Relaxed crystal structures

Hf2Zr2O (C2/m), relaxed in r2SCAN:
{"group": "C2/m", "cell": {"a": 11.599, "b": 3.244, "c": 5.633, "beta": 117.83}, "sites": [["Hf", "4i", 0.1316, 0, 0.7998], ["Zr", "4i", 0.6262, 0, 0.2867], ["O", "2a", 0, 0, 0]]}

Zr3BiN (Pm-3m), relaxed in r2SCAN:
{"group": "Pm-3m", "cell": {"a": 4.551}, "sites": [["Bi", "1a", 0, 0, 0], ["N", "1b", 0.5, 0.5, 0.5], ["Zr", "3c", 0, 0.5, 0.5]]}
